Relaxed point defects in Ta5Ge3 (I4/mcm)

Each is one defect in a periodic cell, named by the atoms that it adds and removes. Nearby atoms may have rearranged, and its site needn't be the most stable one. Unless it was free, the lattice is the bulk crystal's, which may come from another functional.

One interstitial H atom (Ge12HTa20), relaxed in r2SCAN with the lattice free:
33
Lattice="5.0505 -5.0513 2.5885 0.0108 10.1129 -0.0011 10.1093 0.0091 15.5328" pbc="T T T"
Ge 3.323 -1.703 2.595
Ta 2.223 0.745 2.589
Ta 4.27 2.78 2.578
Ta 2.772 5.793 2.579
Ta 5.007 0.01 3.907
Ge 5.02 5.02 3.896
Ta 5.777 2.785 5.192
Ta 4.283 7.308 5.16
Ge 6.711 -1.696 5.257
Ta 5.019 0.005 6.484
Ge 5.029 5.056 6.478
Ge 8.382 -3.364 7.783
Ta 7.815 -0.753 7.776
Ge 6.715 1.686 7.782
Ta 7.294 4.3 7.766
Ta 5.783 7.315 7.776
Ge 6.727 8.419 10.294
Ta 9.326 -2.252 10.361
Ta 7.825 0.746 10.379
Ge 8.4 3.364 10.356
Ta 7.303 5.81 10.373
Ge 10.11 0.005 11.652
Ta 10.08 5.061 11.653
Ta 10.838 -2.265 12.966
Ta 9.34 2.256 12.956
Ge 10.098 -0.011 14.248
Ta 10.068 5.071 14.228
Ta 12.347 -0.754 15.549
Ge 13.443 1.701 15.526
H 11.097 4.044 15.54
Ta 12.96 4.32 15.533
Ge 11.782 6.753 15.54
Ta 10.82 2.185 15.562
